Relaxed surfaces of Ca2ZnAl (Pmc21)

Miller indices refer to the conventional cell with roughly a = 4.5 Å, b = 6.0 Å, c = 8.2 Å. A slab's termination, or an adsorbate's site, needn't be the most stable one. Unless it was free, the lattice is the bulk crystal's, which may come from another functional.

A (011) slab (4 Al, 8 Ca and 4 Zn atoms), relaxed in RPBE with the first 9 atoms held:
16
Lattice="4.558 0 0 0 10.2852 0 0 0 24.2823" pbc="T T F"
Ca 0 6.392 6.526
Ca 0 2.011 7.518
Al 2.279 4.408 7.728
Zn 0 9.131 8.179
Al 2.279 10.251 8.687
Zn 0 4.754 9.046
Ca 2.279 7.11 9.438
Ca 2.279 2.83 10.603
Ca 0 9.898 11.179
Ca 0 5.603 12.322
Al 2.279 8.04 12.613
Zn 0 2.474 13.116
Al 2.279 3.596 13.712
Zn 0 8.341 13.943
Ca 2.279 0.417 14.311
Ca 2.279 6.455 15.265

A (011) slab with N added as an adsorbate (8 Al, 16 Ca, 1 N and 8 Zn atoms), relaxed in RPBE with the first 18 atoms held:
33
Lattice="9.116 0 0 0 10.2852 0 0 0 24.2823" pbc="T T F"
Ca 2.279 6.425 6.46
Ca 6.837 6.425 6.46
Ca 2.279 0.424 7.473
Ca 6.837 0.424 7.473
Zn 0 8.337 7.8
Zn 4.558 8.337 7.8
Al 2.279 3.602 8.072
Al 6.837 3.602 8.072
Zn 0 2.472 8.682
Zn 4.558 2.472 8.682
Al 2.279 7.995 9.095
Al 6.837 7.995 9.095
Ca 0 5.621 9.435
Ca 4.558 5.621 9.435
Ca 0 9.898 10.603
Ca 4.558 9.898 10.603
Ca 2.279 2.83 11.179
Ca 6.837 2.83 11.179
Ca 2.279 7.173 12.323
Ca 6.837 7.15 12.295
Zn 4.573 4.779 12.622
Zn 9.101 4.779 12.622
Al 6.837 10.262 13.056
Al 2.279 0.291 13.234
Zn 0.027 9.157 13.647
Zn 4.531 9.157 13.647
N 2.279 2.164 13.671
Al 2.279 4.091 13.955
Al 6.837 4.445 14.017
Ca 4.614 2.048 14.265
Ca 9.06 2.048 14.265
Ca 0.026 6.287 15.195
Ca 4.532 6.287 15.195

A (011) slab with N added as an adsorbate (8 Al, 16 Ca, 1 N and 8 Zn atoms), relaxed in RPBE with the first 18 atoms held:
33
Lattice="9.116 0 0 0 10.2852 0 0 0 24.2823" pbc="T T F"
Ca 0 6.392 6.526
Ca 4.558 6.392 6.526
Ca 0 2.011 7.518
Ca 4.558 2.011 7.518
Al 2.279 4.408 7.728
Al 6.837 4.408 7.728
Zn 0 9.131 8.179
Zn 4.558 9.131 8.179
Al 2.279 10.251 8.687
Al 6.837 10.251 8.687
Zn 0 4.754 9.046
Zn 4.558 4.754 9.046
Ca 2.279 7.11 9.438
Ca 6.837 7.11 9.438
Ca 2.279 2.83 10.603
Ca 6.837 2.83 10.603
Ca 0 9.898 11.179
Ca 4.558 9.898 11.179
Ca 4.598 5.733 12.375
Ca 9.076 5.733 12.375
Al 2.279 7.798 12.692
Al 6.837 8.133 12.657
Zn 4.561 2.616 13.016
Zn 9.113 2.616 13.016
N 2.279 5.888 13.223
Al 2.279 4.019 13.611
Al 6.837 3.763 13.72
Zn 4.565 8.55 14.021
Zn 9.109 8.55 14.021
Ca 2.279 0.594 14.145
Ca 6.837 0.601 14.254
Ca 6.837 6.615 15.36
Ca 2.279 6.661 15.437

A (011) slab with N added as an adsorbate (8 Al, 16 Ca, 1 N and 8 Zn atoms), relaxed in RPBE with the first 18 atoms held:
33
Lattice="9.116 0 0 0 10.2852 0 0 0 24.2823" pbc="T T F"
Ca 2.279 6.425 6.46
Ca 6.837 6.425 6.46
Ca 2.279 0.424 7.473
Ca 6.837 0.424 7.473
Zn 0 8.337 7.8
Zn 4.558 8.337 7.8
Al 2.279 3.602 8.072
Al 6.837 3.602 8.072
Zn 0 2.472 8.682
Zn 4.558 2.472 8.682
Al 2.279 7.995 9.095
Al 6.837 7.995 9.095
Ca 0 5.621 9.435
Ca 4.558 5.621 9.435
Ca 0 9.898 10.603
Ca 4.558 9.898 10.603
Ca 2.279 2.83 11.179
Ca 6.837 2.83 11.179
Ca 6.841 7.133 12.288
Ca 2.276 7.11 12.478
Zn 4.635 4.683 12.599
Zn 9.039 4.683 12.6
Al 2.279 0.024 13.09
Al 6.837 10.243 13.058
Zn 4.564 9.205 13.554
Zn 9.11 9.205 13.555
Al 2.279 4.38 14.025
Al 6.837 4.413 14.077
Ca 4.594 1.989 14.238
Ca 9.08 1.989 14.238
N 2.279 6.091 14.715
Ca 0.161 6.486 15.231
Ca 4.398 6.488 15.227

A (011) slab (8 Al, 16 Ca and 8 Zn atoms), relaxed in RPBE with the first 18 atoms held:
32
Lattice="9.116 0 0 0 10.2852 0 0 0 24.2823" pbc="T T F"
Ca 2.279 6.425 6.46
Ca 6.837 6.425 6.46
Ca 2.279 0.424 7.473
Ca 6.837 0.424 7.473
Zn 0 8.337 7.8
Zn 4.558 8.337 7.8
Al 2.279 3.602 8.072
Al 6.837 3.602 8.072
Zn 0 2.472 8.682
Zn 4.558 2.472 8.682
Al 2.279 7.995 9.095
Al 6.837 7.995 9.095
Ca 0 5.621 9.435
Ca 4.558 5.621 9.435
Ca 0 9.898 10.603
Ca 4.558 9.898 10.603
Ca 2.279 2.83 11.179
Ca 6.837 2.83 11.179
Ca 2.279 7.079 12.275
Ca 6.837 7.079 12.277
Zn 0.001 4.685 12.663
Zn 4.557 4.685 12.663
Al 2.279 10.221 13.083
Al 6.837 10.225 13.07
Zn 4.56 9.087 13.578
Zn 9.114 9.087 13.578
Al 2.279 4.377 14.02
Al 6.837 4.376 14.024
Ca 0 1.989 14.236
Ca 4.558 1.989 14.236
Ca 4.559 6.34 15.189
Ca 9.115 6.34 15.189
